Relaxed surfaces of Ga2TiGeLi2O8 (P2221)

Miller indices refer to the conventional cell with roughly a = 5.8 Å, b = 5.8 Å, c = 8.2 Å. A slab's termination, or an adsorbate's site, needn't be the most stable one. Unless it was free, the lattice is the bulk crystal's, which may come from another functional.

A (001) slab (16 Ga, 8 Ge, 16 Li, 64 O and 8 Ti atoms), relaxed in r2SCAN with the first 54 atoms held:
112
Lattice="8.2724 0 0 0.0856 8.2719 0 0 0 31.1962" pbc="T T F"
O 7.351 3.054 12.328
O 3.258 7.19 12.328
O 0.938 1.154 12.442
O 5.117 5.29 12.442
Ga 7.198 1.086 12.497
Ti 1.132 3.036 12.497
Ga 3.105 5.222 12.497
Ti 5.311 7.172 12.497
O 3.015 3.21 12.552
O 7.194 7.346 12.552
O 5.228 0.953 12.666
O 1.134 5.089 12.666
Li 6.255 4.111 13.52
Li 2.162 8.247 13.52
O 7.085 0.952 14.468
O 1.144 3.247 14.468
O 2.991 5.087 14.468
O 5.323 7.383 14.468
Ge 5.177 1.03 14.559
O 3.259 1.11 14.65
O 5.118 2.938 14.649
Ga 3.176 3.143 14.559
Ge 1.084 5.166 14.559
O 7.438 5.246 14.65
O 1.025 7.074 14.649
Ga 7.355 7.279 14.559
Li 8.269 2.076 15.598
Li 4.176 6.212 15.598
O 5.1 1.081 16.452
O 1.007 5.217 16.452
Ti 3.047 1.1 16.621
O 3.241 2.982 16.566
Ga 5.253 3.05 16.621
Ti 7.226 5.236 16.621
O 7.42 7.118 16.566
Ga 1.16 7.186 16.621
O 1.164 0.926 16.676
O 5.343 5.062 16.676
O 7.224 3.183 16.79
O 3.13 7.319 16.79
Li 6.196 0.025 17.644
Li 2.103 4.161 17.644
O 3.035 0.889 18.592
O 5.367 3.184 18.592
O 7.214 5.025 18.592
O 1.273 7.32 18.592
Ga 1.003 0.993 18.683
Ge 7.274 3.106 18.683
Ga 5.182 5.129 18.683
Ge 3.181 7.242 18.683
O 7.333 1.198 18.773
O 0.92 3.026 18.774
O 3.24 5.333 18.773
O 5.099 7.161 18.774
Li 3.605 5.546 7.982
O 4.936 1.199 8.13
O 0.982 5.304 8.202
O 7.422 7.054 8.34
O 1.232 0.839 8.397
O 3.231 3.076 8.39
O 5.352 4.977 8.379
Ti 3.116 1.276 8.526
Ga 5.231 3.027 8.505
Ti 7.422 5.248 8.521
Ga 1.077 7.205 8.512
O 7.183 3.2 8.576
O 3.083 7.265 8.555
Li 6.143 0.043 9.164
Li 1.975 4.119 9.396
O 3.036 0.932 10.386
Ga 0.967 1.006 10.4
Ge 7.258 3.076 10.439
O 5.367 3.204 10.44
O 7.231 5.057 10.392
Ga 5.189 5.153 10.41
Ge 3.176 7.244 10.43
O 1.27 7.346 10.441
O 7.308 1.183 10.519
O 0.901 3.015 10.522
O 3.232 5.326 10.501
O 5.089 7.166 10.511
Li 4.193 2.079 11.527
Li 0.096 6.226 11.529
Li 4.157 2.078 19.661
Li 0.066 6.221 19.664
O 7.334 3.037 20.588
O 3.246 7.191 20.605
Ga 7.198 1.034 20.697
O 0.93 1.12 20.712
Ga 3.068 5.202 20.72
O 5.078 5.275 20.703
O 5.232 0.975 20.804
Ti 1.089 2.98 20.82
O 3.011 3.209 20.806
O 1.133 5.102 20.796
Ti 5.226 7.146 20.819
O 7.163 7.343 20.767
Li 6.263 4.245 21.749
Li 2.213 8.269 22.055
Ge 5.144 1.11 22.623
Ge 0.978 5.238 22.617
Ga 3.437 3.176 22.702
O 0.906 3.311 22.674
Ga 7.401 7.216 22.704
O 5.313 7.478 22.706
O 7.04 0.917 22.78
O 2.867 4.969 22.79
O 5.325 2.933 22.904
O 7.446 5.306 22.935
O 0.998 7.025 22.93
O 3.387 1.32 23.006
Li 7.406 2.787 23.324

A (110) slab (12 Ga, 6 Ge, 12 Li, 48 O and 6 Ti atoms), relaxed in r2SCAN:
84
Lattice="8.2481 0 0 0 8.2724 0 0 0 27.1574" pbc="T T F"
Li 3.841 1.141 8.001
O 8.111 2.795 8.239
O 6.227 1.068 8.338
O 2.282 5.373 8.275
O 3.932 7.264 8.309
O 0.247 7.293 8.419
O 1.995 0.791 8.509
Ti 8.048 0.97 8.55
O 4.249 3.043 8.506
Ga 4.136 5.364 8.537
Ga 6.256 3.023 8.56
O 6.007 4.965 8.553
Ge 2.114 7.161 8.591
Li 1 4.115 9.154
Li 5.207 8.119 9.507
Ti 4.02 3.004 10.349
O 0.004 0.829 10.392
O 4.264 5.021 10.449
Ga 8.23 7.061 10.424
O 1.94 7.236 10.432
Ga 2.007 0.944 10.506
O 6.064 3.178 10.491
Ge 6.175 5.063 10.496
O 8.062 5.11 10.526
O 4.037 1.09 10.551
O 2.11 2.969 10.603
O 6.266 6.965 10.561
Li 3.074 6.093 11.549
Li 7.198 1.997 11.573
O 2.122 1.112 12.448
O 6.259 5.147 12.413
O 8.167 6.997 12.439
O 3.921 2.957 12.457
Ga 6.178 7.175 12.515
Ga 4.113 1.003 12.551
Ge 2.044 3.008 12.554
O 0.151 3.081 12.613
O 1.95 4.921 12.628
Ti 8.218 5.107 12.62
O 6.078 0.848 12.694
O 4.168 7.255 12.658
Li 5.114 3.997 13.577
Li 0.99 8.198 13.581
O 4.275 0.841 14.544
O 1.954 3.074 14.463
O 0.044 4.94 14.499
Ti 4.094 7.088 14.538
O 6.074 7.273 14.53
Ge 6.168 0.914 14.603
Ga 8.237 2.92 14.606
Ga 2.053 5.019 14.642
O 8.045 0.965 14.7
O 6.246 2.811 14.709
O 4.043 5.198 14.718
O 2.135 7.047 14.744
Li 3.074 1.926 15.584
Li 7.198 6.102 15.608
O 6.234 0.954 16.554
O 8.161 2.832 16.606
O 2.142 5.23 16.596
O 3.937 7.084 16.631
O 1.94 0.744 16.667
Ga 6.131 2.978 16.651
O 6.064 4.959 16.725
Ga 4.106 5.134 16.734
Ge 2.051 7.132 16.662
O 0.14 7.174 16.709
Ti 8.144 0.918 16.808
O 4.128 3.093 16.766
Li 1.083 4.075 17.651
Li 5.124 8.08 18.003
Ga 2.132 0.899 18.598
Ti 3.924 2.953 18.608
O 6.119 3.131 18.649
Ge 6.238 5.034 18.566
Ga 0.012 6.831 18.621
O 1.883 7.229 18.605
O 0.125 0.879 18.652
O 4.371 4.902 18.738
O 2.103 2.854 18.82
O 8.056 4.931 18.848
O 3.987 1.127 18.918
O 6.406 6.821 18.883
Li 7.965 2.781 19.157

A (001) slab (8 Ga, 4 Ge, 8 Li, 32 O and 4 Ti atoms), relaxed in r2SCAN with the first 25 atoms held:
56
Lattice="5.8191 0 0 0 5.8796 0 0 0 30.2481" pbc="T T F"
Ga 0 1.412 11.565
Ge 2.91 1.475 11.565
O 4.307 0.175 11.656
O 4.316 2.782 11.656
Li 1.478 4.421 12.605
O 3 1.494 13.458
Ga 4.292 0 13.627
O 5.659 1.478 13.572
Ti 4.457 2.94 13.627
O 5.659 4.401 13.682
O 3 4.386 13.796
Li 1.478 1.458 14.65
O 4.316 3.097 15.598
O 4.307 5.705 15.599
Ge 2.91 4.404 15.689
Ga 0 4.468 15.689
O 1.503 3.097 15.78
O 1.512 5.705 15.78
Li 4.341 1.458 16.729
O 2.819 4.386 17.582
O 0.16 4.401 17.697
Ga 1.527 0 17.751
O 0.16 1.478 17.806
Ti 1.362 2.94 17.751
O 2.819 1.494 17.92
O 4.351 3.23 7.312
O 4.314 5.699 7.38
O 1.542 5.586 7.533
O 1.576 3.11 7.558
Ge 3.038 4.44 7.643
Ga 5.763 4.49 7.554
Li 4.33 1.508 8.269
Ti 1.39 2.828 9.379
O 0.186 4.343 9.514
O 2.831 4.36 9.474
O 0.15 1.418 9.578
Ga 1.504 5.808 9.56
O 2.821 1.455 9.683
Li 4.385 4.416 10.542
O 1.517 0.153 11.53
O 1.498 2.735 11.517
Li 4.352 4.455 18.668
O 1.508 0.159 19.796
O 4.321 0.199 19.83
Ga 0.004 1.424 19.776
Ge 2.899 1.461 19.798
O 1.505 2.752 19.768
O 4.336 2.815 19.889
Li 1.533 4.271 20.905
O 3.014 1.453 21.718
Ti 4.439 3.104 21.742
Ga 4.339 5.847 21.746
O 5.588 1.454 21.914
O 5.69 4.436 21.924
O 3.13 4.408 22.091
Li 1.41 0.608 22.229
